Relaxed structures from a DFT study of N on O's site in HfZrO4 (P-1)

They can include metastable forms and reference structures, such as a clean host or a free molecule. Learned potentials proposed many of the starting structures, and made any amorphous part.

A periodic cell (Hf12NO47Zr12, charge +4, net moment 1 μB), relaxed in DD-RSH-CAM:
72
Lattice="-6.0065 5.1987 -5.2178 -6.0416 -5.2094 -5.2139 -3.3502 0.0228 10.493" pbc="T T T"
O -8.616 -0.784 -7.174
Zr -10.394 -0.028 -6.648
O -9.116 1.829 -6.462
Hf -7.425 -2.441 -6.342
O -11.007 -1.352 -5.292
O -6.304 -3.879 -5.143
O -11.251 1.239 -5.093
O -6.198 1.283 -5.09
O -8.11 3.495 -4.589
O -8.212 -1.659 -4.549
Hf -9.835 -2.856 -4.099
Hf -9.855 2.47 -4.061
Zr -7.019 -0.217 -3.728
Zr -12.068 -0.236 -3.641
O -8.646 0.952 -3.463
O -10.512 -1.349 -2.716
O -5.473 -1.275 -2.737
O -5.311 3.847 -2.704
O -5.577 -3.94 -2.6
O -5.819 1.351 -2.478
O -10.926 1.345 -2.435
N -3.335 -2.554 -2.268
O -2.784 -1.381 -1.979
O -7.751 -0.964 -1.895
O -7.67 4.236 -1.919
O -12.841 -0.966 -1.822
Zr -9.382 0.199 -1.519
Zr -4.377 0.266 -1.497
Zr -14.45 0.265 -1.431
Hf -6.49 -2.393 -1.101
Hf -6.555 2.778 -1.061
O -3.04 1.62 -0.77
O -8.072 -3.622 -0.71
O -8.192 1.654 -0.727
O -10.001 -1.31 -0.11
O -4.906 -1.297 -0.138
O -5.38 1.255 0.132
O -10.488 1.244 0.217
O -7.234 -1.681 0.703
O -12.335 -1.642 0.82
O -7.294 3.564 0.767
Hf -8.867 -2.863 1.105
Hf -8.915 2.385 1.139
Zr -10.953 -0.322 1.509
Zr -6.053 -0.235 1.531
Zr -0.899 -0.218 1.493
O -7.685 0.926 1.903
O -2.525 0.947 1.868
O -7.645 -4.19 2.007
O -9.582 -1.396 2.513
O -4.461 -1.333 2.504
O -9.654 3.881 2.588
O -10.059 -3.905 2.764
O -9.985 1.307 2.797
O -4.878 1.323 2.753
O -6.83 -1.035 3.338
Zr -8.388 0.201 3.748
Zr -3.316 0.204 3.701
Hf -5.558 2.814 4.138
Hf -5.59 -2.413 4.2
Hf -10.415 2.786 4.25
O -7.21 1.649 4.555
O -7.168 -3.676 4.802
O -9.2 -1.265 5.128
O -4.035 -1.302 5.126
O -9.044 3.965 5.193
O -4.404 1.259 5.354
O -6.427 -1.533 5.926
Hf -8.144 -2.609 6.304
Hf -7.929 2.376 6.406
Zr -5.096 -0.169 6.684
O -6.773 0.903 7.208

A periodic cell (Hf12NO47Zr12, charge +3), relaxed in DD-RSH-CAM:
72
Lattice="-6.0065 5.1987 -5.2178 -6.0416 -5.2094 -5.2139 -3.3502 0.0228 10.493" pbc="T T T"
O -8.612 -0.77 -7.084
O -9.14 1.859 -7.072
Zr -10.408 0.052 -6.716
Hf -7.438 -2.367 -6.319
O -10.996 -1.291 -5.304
O -6.387 -3.943 -5.135
O -11.175 1.278 -5.122
O -6.269 1.282 -5.12
O -8.169 3.341 -4.555
O -8.137 -1.709 -4.448
Hf -9.839 -2.823 -4.102
Hf -4.959 -2.804 -4.122
Hf -9.891 2.47 -3.972
Zr -6.964 -0.176 -3.686
Zr -12.079 -0.239 -3.641
O -8.681 0.893 -3.435
O -10.505 -1.346 -2.702
O -5.406 -1.349 -2.694
O -5.346 3.873 -2.72
O -5.814 -3.938 -2.549
O -5.793 1.344 -2.492
O -10.968 1.355 -2.418
O -7.713 4.225 -1.879
O -12.801 -0.896 -1.789
O -7.684 -0.909 -1.813
O -2.41 -0.729 -1.73
Zr -9.363 0.183 -1.497
Zr -4.219 0.2 -1.501
Zr -14.486 0.229 -1.443
Hf -6.459 -2.371 -1.055
Hf -6.501 2.762 -1.066
O -3.123 1.809 -0.849
O -8.111 -3.556 -0.727
O -8.181 1.686 -0.747
O -10.013 -1.28 -0.074
O -4.87 -1.282 -0.08
O -10.451 1.234 0.148
O -5.362 1.255 0.162
O -7.181 -1.707 0.814
O -7.259 3.533 0.786
O -12.376 -1.621 0.864
Hf -8.893 -2.804 1.123
Hf -8.903 2.378 1.134
Zr -1.005 -0.289 1.48
Zr -11.047 -0.213 1.556
Zr -6.027 -0.19 1.586
O -2.648 0.848 1.814
O -7.701 -4.252 1.934
O -7.685 0.894 1.896
N -12.436 1.655 2.033
O -9.611 -1.334 2.551
O -4.489 -1.345 2.59
O -9.532 3.876 2.561
O -10.055 -3.847 2.756
O -4.897 1.341 2.8
O -9.937 1.358 2.769
O -6.774 -0.939 3.575
Zr -8.435 0.237 3.788
Zr -3.357 0.22 3.764
Hf -10.61 2.863 4.098
Hf -5.603 -2.486 4.225
Hf -5.561 2.832 4.188
O -7.269 1.75 4.509
O -7.313 -3.546 4.651
O -4.186 -1.261 5.217
O -9.174 -1.248 5.178
O -9.14 3.954 5.178
O -4.418 1.307 5.396
Hf -8.019 2.393 6.355
O -6.227 -2.282 6.548
Zr -5.064 -0.104 6.878
O -6.876 0.784 7.016

A periodic cell (Hf12NO47Zr12, charge +2, net moment 1 μB), relaxed in DD-RSH-CAM:
72
Lattice="-6.0065 5.1987 -5.2178 -6.0416 -5.2094 -5.2139 -3.3502 0.0228 10.493" pbc="T T T"
O -8.606 -0.827 -7.162
Zr -10.324 0.117 -6.601
Hf -7.423 -2.392 -6.343
Hf -7.389 2.753 -6.301
O -9.1 1.667 -6.047
O -10.95 -1.298 -5.281
O -6.243 -3.918 -5.137
O -6.249 1.251 -5.096
O -11.386 1.237 -5.022
O -8.154 -1.666 -4.493
O -8.122 3.482 -4.445
Hf -9.818 -2.836 -4.084
Hf -4.854 -2.658 -4.101
Hf -9.828 2.386 -4.109
Zr -6.977 -0.185 -3.689
Zr -12.074 -0.239 -3.595
O -8.633 0.912 -3.36
O -10.514 -1.358 -2.684
O -5.413 -1.298 -2.694
O -5.302 3.881 -2.716
O -5.649 -3.857 -2.478
O -5.803 1.353 -2.467
O -10.921 1.339 -2.413
O -12.867 -0.997 -1.79
O -7.712 -0.961 -1.839
O -2.549 -0.925 -1.824
O -7.635 4.269 -1.849
Zr -14.595 0.102 -1.48
Zr -9.347 0.202 -1.483
Zr -4.235 0.215 -1.488
Hf -6.471 2.79 -1.055
Hf -6.481 -2.388 -1.034
O -3.053 1.72 -0.774
O -8.105 -3.592 -0.667
O -8.124 1.668 -0.719
O -13.042 1.329 -0.351
O -10.013 -1.314 -0.084
O -4.918 -1.292 -0.091
O -10.402 1.245 0.166
O -5.338 1.258 0.176
O -12.319 -1.768 0.836
O -7.249 -1.685 0.785
O -7.248 3.552 0.793
N -12.875 0.905 0.951
Hf -8.883 2.367 1.145
Hf -8.908 -2.867 1.156
Zr -11.038 -0.302 1.478
Zr -0.893 -0.25 1.517
Zr -6.026 -0.245 1.564
O -7.69 0.904 1.917
O -2.524 0.946 1.882
O -7.671 -4.195 2.088
O -9.582 -1.397 2.547
O -4.452 -1.352 2.531
O -9.585 3.855 2.554
O -10.09 -3.904 2.781
O -10.047 1.312 2.766
O -4.872 1.31 2.781
O -6.814 -1.026 3.433
Zr -3.302 0.216 3.739
Zr -8.461 0.218 3.756
Hf -5.491 -2.371 4.187
Hf -5.572 2.771 4.175
O -7.253 1.645 4.524
O -9.178 -1.27 5.141
O -4.026 -1.294 5.138
O -9.156 3.906 5.173
O -4.422 1.245 5.39
O -6.384 -1.731 6.044
Hf -8.02 2.385 6.375
Zr -5.181 -0.218 6.791
O -6.854 0.884 7.12

A periodic cell (Hf12NO47Zr12, charge +1), relaxed in DD-RSH-CAM:
72
Lattice="-6.0065 5.1987 -5.2178 -6.0416 -5.2094 -5.2139 -3.3502 0.0228 10.493" pbc="T T T"
O -8.593 -0.949 -7.014
O -9.116 1.713 -6.857
Zr -10.372 0.076 -6.744
Hf -7.379 -2.41 -6.276
O -10.979 -1.338 -5.309
O -6.263 -3.938 -5.067
O -11.202 1.253 -5.081
O -6.268 1.279 -5.105
O -8.176 3.376 -4.557
O -8.133 -1.729 -4.4
Hf -9.84 -2.834 -4.096
Hf -4.727 -2.79 -4.069
Hf -9.889 2.454 -3.977
Zr -12.07 -0.241 -3.65
Zr -6.951 -0.215 -3.693
O -8.665 0.898 -3.438
O -5.362 3.869 -2.753
O -10.508 -1.336 -2.7
O -5.374 -1.33 -2.695
O -5.862 -3.895 -2.48
O -5.809 1.342 -2.482
O -10.943 1.352 -2.409
O -7.695 4.226 -1.888
O -12.834 -0.947 -1.827
O -7.689 -0.909 -1.819
O -2.507 -0.842 -1.834
Zr -9.381 0.2 -1.474
Zr -4.224 0.228 -1.497
Zr -14.474 0.244 -1.436
Hf -6.469 -2.376 -1.075
Hf -6.497 2.774 -1.069
O -8.126 -3.555 -0.711
O -8.168 1.674 -0.744
O -3.037 1.693 -0.731
O -10.034 -1.284 -0.091
O -4.889 -1.299 -0.082
O -5.364 1.252 0.148
O -10.461 1.272 0.193
O -7.223 -1.691 0.776
O -12.417 -1.591 0.814
O -7.257 3.549 0.764
Hf -8.917 -2.802 1.143
Hf -8.909 2.383 1.132
Zr -0.963 -0.254 1.479
Zr -11.144 -0.206 1.625
Zr -6.053 -0.211 1.555
O -2.623 0.854 1.841
O -7.678 -4.226 1.945
O -7.674 0.936 1.893
N -12.608 1.255 2.259
O -9.61 -1.317 2.537
O -9.584 3.88 2.52
O -4.486 -1.332 2.56
O -10.013 -3.837 2.809
O -4.89 1.347 2.796
O -9.937 1.355 2.795
O -6.827 -0.977 3.39
Zr -8.447 0.22 3.772
Zr -3.329 0.226 3.756
Hf -10.646 2.864 4.082
Hf -5.609 -2.379 4.246
Hf -5.566 2.837 4.187
O -7.239 1.682 4.539
O -7.212 -3.619 4.697
O -4.039 -1.264 5.142
O -9.165 3.952 5.132
O -9.178 -1.251 5.163
O -4.436 1.306 5.406
O -6.413 -1.563 6.007
Hf -8.035 2.399 6.353
Zr -5.157 -0.169 6.782
O -6.816 0.992 7.152

A periodic cell (Hf12NO47Zr12, net moment 1 μB), relaxed in DD-RSH-CAM:
72
Lattice="-6.0065 5.1987 -5.2178 -6.0416 -5.2094 -5.2139 -3.3502 0.0228 10.493" pbc="T T T"
O -8.539 -0.923 -7.029
Zr -10.246 0.21 -6.712
Hf -7.368 -2.404 -6.305
Hf -7.342 2.817 -6.311
O -9.058 1.71 -6.014
O -10.94 -1.29 -5.312
O -6.27 -3.935 -5.089
O -11.371 1.268 -5.067
O -6.24 1.281 -5.09
O -8.116 -1.723 -4.415
O -8.103 3.492 -4.435
Hf -9.832 -2.821 -4.105
Hf -9.819 2.4 -4.116
Zr -12.054 -0.225 -3.667
Zr -6.939 -0.209 -3.693
O -8.631 0.901 -3.384
O -10.489 -1.341 -2.703
O -5.369 -1.323 -2.728
O -5.329 3.876 -2.729
O -5.842 -3.853 -2.472
O -10.935 1.347 -2.455
O -5.795 1.355 -2.476
O -12.796 -0.885 -1.78
O -7.671 -0.888 -1.807
O -2.536 -0.892 -1.826
O -7.654 4.302 -1.81
Zr -14.494 0.232 -1.471
Zr -9.365 0.23 -1.494
Zr -4.233 0.225 -1.511
Hf -6.48 -2.387 -1.076
Hf -6.457 2.819 -1.069
O -8.185 -3.496 -0.752
O -8.161 1.713 -0.756
O -3.039 1.708 -0.768
O -10.026 -1.281 -0.094
O -4.912 -1.272 -0.116
O -5.353 1.268 0.147
O -10.463 1.268 0.152
O -12.358 -1.684 0.833
O -7.221 -1.714 0.813
O -7.214 3.498 0.807
Hf -8.926 -2.826 1.128
Hf -8.922 2.397 1.117
Zr -6.035 -0.214 1.544
Zr -0.898 -0.214 1.533
Zr -11.1 -0.249 1.562
N -12.837 0.92 1.849
O -2.603 0.892 1.844
O -7.749 -4.318 1.856
O -7.733 0.902 1.86
O -9.556 -1.358 2.545
O -4.471 -1.338 2.506
O -9.584 3.866 2.527
O -10.061 -3.86 2.78
O -10.042 1.348 2.778
O -4.907 1.353 2.766
O -6.761 -0.862 3.445
Zr -8.466 0.244 3.749
Zr -3.342 0.226 3.726
Hf -5.594 -2.387 4.17
Hf -5.562 2.83 4.165
O -7.338 -3.433 4.443
O -7.276 1.737 4.487
O -4.031 -1.261 5.128
O -9.175 -1.226 5.144
O -9.136 3.957 5.145
O -4.462 1.282 5.381
O -6.346 -1.702 6.053
Hf -8.097 -2.749 6.349
Hf -8.029 2.419 6.365
Zr -5.144 -0.207 6.786
O -6.839 0.918 7.094

A periodic cell (Hf12NO47Zr12, charge -1), relaxed in DD-RSH-CAM:
72
Lattice="-6.0065 5.1987 -5.2178 -6.0416 -5.2094 -5.2139 -3.3502 0.0228 10.493" pbc="T T T"
O -8.544 -0.93 -7.02
Zr -10.217 0.243 -6.779
Hf -7.349 -2.397 -6.298
Hf -7.347 2.809 -6.299
O -9.034 1.705 -5.945
O -10.947 -1.292 -5.315
O -6.262 -3.94 -5.098
O -11.376 1.284 -5.061
O -6.24 1.276 -5.079
O -8.116 -1.724 -4.41
O -8.098 3.504 -4.423
Hf -9.829 -2.814 -4.116
Hf -9.802 2.381 -4.108
Zr -12.051 -0.218 -3.685
Zr -6.919 -0.23 -3.687
O -8.611 0.898 -3.357
O -10.491 -1.338 -2.712
O -5.357 -1.348 -2.714
O -5.363 3.831 -2.726
O -5.893 -3.86 -2.456
O -10.926 1.344 -2.451
O -5.791 1.329 -2.463
O -12.793 -0.883 -1.783
O -7.668 -0.899 -1.803
O -2.534 -0.909 -1.83
O -7.658 4.303 -1.804
Zr -14.486 0.237 -1.47
Zr -9.362 0.222 -1.479
Zr -4.226 0.214 -1.506
Hf -6.476 -2.393 -1.064
Hf -6.45 2.823 -1.066
O -3.03 1.701 -0.77
O -8.195 -3.485 -0.748
O -8.156 1.707 -0.749
O -10.039 -1.276 -0.107
O -4.909 -1.269 -0.102
O -5.35 1.268 0.146
O -10.47 1.291 0.153
O -12.345 -1.749 0.832
O -7.23 -1.704 0.816
O -7.216 3.502 0.811
Hf -8.947 -2.799 1.133
Hf -8.921 2.388 1.122
Zr -6.033 -0.216 1.546
Zr -0.888 -0.207 1.533
Zr -11.219 -0.184 1.582
O -2.606 0.893 1.842
O -7.751 -4.306 1.853
N -12.877 0.901 1.879
O -7.722 0.906 1.857
O -9.571 -1.351 2.55
O -4.467 -1.339 2.513
O -9.582 3.872 2.525
O -10.059 -3.856 2.783
O -10.013 1.362 2.795
O -4.904 1.355 2.764
O -6.763 -0.869 3.424
Zr -8.477 0.223 3.746
Zr -3.333 0.232 3.728
Hf -5.586 -2.37 4.171
Hf -5.568 2.827 4.171
O -7.32 -3.436 4.43
O -7.281 1.721 4.477
O -4.011 -1.256 5.127
O -9.178 -1.224 5.146
O -9.13 3.95 5.143
O -4.462 1.279 5.382
O -6.339 -1.663 6.02
Hf -8.028 -2.825 6.376
Hf -8.024 2.401 6.361
Zr -5.142 -0.21 6.778
O -6.839 0.909 7.106

A periodic cell (Hf12NO47Zr12, charge +3, net moment 2 μB), relaxed in DD-RSH-CAM:
72
Lattice="-6.0065 5.1987 -5.2178 -6.0416 -5.2094 -5.2139 -3.3502 0.0228 10.493" pbc="T T T"
O -8.635 -0.83 -7.092
O -9.118 1.78 -6.874
Zr -10.451 -0.068 -6.673
Hf -7.441 -2.411 -6.317
O -11.016 -1.366 -5.288
O -6.336 -3.894 -5.123
O -11.169 1.227 -5.109
O -6.252 1.297 -5.103
O -8.166 -1.695 -4.456
O -8.154 3.389 -4.546
Hf -9.839 -2.849 -4.082
Hf -9.888 2.465 -3.969
Zr -6.988 -0.188 -3.687
Zr -12.081 -0.25 -3.627
O -8.666 0.916 -3.429
O -10.51 -1.348 -2.697
O -5.402 -1.334 -2.706
O -5.357 3.829 -2.707
O -5.705 -3.944 -2.562
O -5.811 1.315 -2.478
O -10.947 1.356 -2.407
O -7.685 4.217 -1.887
O -12.83 -0.944 -1.813
O -7.709 -0.936 -1.839
O -2.483 -0.871 -1.817
Zr -9.389 0.187 -1.5
Zr -4.224 0.2 -1.495
Zr -14.47 0.271 -1.444
Hf -6.464 -2.383 -1.081
Hf -6.541 2.715 -1.057
O -3.081 1.726 -0.768
O -8.084 -3.597 -0.708
O -8.203 1.652 -0.728
O -10.024 -1.295 -0.083
O -4.88 -1.324 -0.094
O -10.495 1.245 0.212
O -5.367 1.232 0.157
O -7.22 -1.691 0.748
O -12.392 -1.594 0.833
O -7.271 3.537 0.773
Hf -8.894 -2.84 1.125
Hf -8.92 2.394 1.14
Zr -11.03 -0.28 1.534
Zr -0.965 -0.244 1.499
Zr -6.061 -0.218 1.556
O -7.695 0.929 1.903
O -2.596 0.879 1.853
O -7.653 -4.208 1.972
N -12.496 1.547 2.401
O -9.615 -1.337 2.521
O -9.538 3.9 2.549
O -4.494 -1.325 2.566
O -10.026 -3.837 2.78
O -4.889 1.336 2.792
O -9.981 1.369 2.794
O -6.847 -0.986 3.403
Zr -8.44 0.246 3.76
Zr -3.335 0.21 3.76
Hf -10.525 2.926 4.149
Hf -5.616 -2.386 4.243
Hf -5.566 2.816 4.173
O -7.24 1.691 4.543
O -7.22 -3.63 4.737
O -9.201 -1.25 5.148
O -4.057 -1.286 5.16
O -9.117 3.994 5.179
O -4.418 1.287 5.39
O -6.431 -1.608 6.033
Hf -8.206 -2.655 6.291
Hf -8.007 2.375 6.38
Zr -5.145 -0.182 6.796
O -6.81 0.957 7.148

A periodic cell (Hf12NO47Zr12, charge +3, net moment 2 μB), relaxed in HSE06:
72
Lattice="-6.0065 5.1987 -5.2178 -6.0416 -5.2094 -5.2139 -3.3502 0.0228 10.493" pbc="T T T"
O -8.611 -0.81 -7.055
O -9.129 1.808 -6.892
Zr -10.443 -0.059 -6.674
Hf -7.434 -2.414 -6.313
O -10.999 -1.36 -5.274
O -6.344 -3.905 -5.131
O -11.187 1.236 -5.116
O -6.266 1.292 -5.114
O -8.15 3.372 -4.536
O -8.15 -1.723 -4.431
Hf -9.845 -2.851 -4.084
Hf -9.893 2.464 -3.967
Zr -6.982 -0.191 -3.685
Zr -12.074 -0.246 -3.627
O -8.684 0.89 -3.453
O -10.493 -1.352 -2.69
O -5.384 -1.341 -2.697
O -5.339 3.825 -2.709
O -5.727 -3.943 -2.568
O -5.827 1.318 -2.487
O -10.963 1.355 -2.414
O -7.666 4.245 -1.861
O -12.813 -0.923 -1.792
O -7.693 -0.918 -1.816
O -2.471 -0.855 -1.794
Zr -9.394 0.186 -1.497
Zr -4.232 0.198 -1.498
Zr -14.477 0.266 -1.451
Hf -6.461 -2.385 -1.079
Hf -6.53 2.724 -1.057
O -8.217 1.68 -0.757
O -3.096 1.748 -0.795
O -8.102 -3.573 -0.732
O -10.015 -1.292 -0.072
O -4.864 -1.323 -0.088
O -5.379 1.229 0.144
O -10.507 1.246 0.204
O -7.203 -1.712 0.771
O -7.253 3.518 0.797
O -12.389 -1.604 0.859
Hf -8.901 -2.833 1.121
Hf -8.92 2.395 1.135
Zr -11.031 -0.272 1.547
Zr -0.963 -0.247 1.5
Zr -6.053 -0.218 1.558
O -2.617 0.854 1.827
O -7.672 -4.226 1.945
O -7.714 0.904 1.877
N -12.511 1.53 2.385
O -9.601 -1.335 2.534
O -4.477 -1.328 2.579
O -9.524 3.897 2.551
O -10.042 -3.834 2.77
O -4.907 1.338 2.784
O -9.991 1.374 2.788
O -6.828 -0.97 3.425
Zr -8.442 0.242 3.757
Zr -3.341 0.212 3.758
Hf -5.609 -2.387 4.244
Hf -5.564 2.82 4.176
Hf -10.52 2.924 4.151
O -7.256 1.712 4.519
O -7.226 -3.622 4.717
O -4.044 -1.282 5.171
O -9.19 -1.245 5.154
O -9.106 3.99 5.184
O -4.436 1.289 5.382
O -6.416 -1.628 6.06
Hf -8.207 -2.664 6.292
Hf -8.014 2.371 6.375
Zr -5.138 -0.179 6.798
O -6.828 0.933 7.122
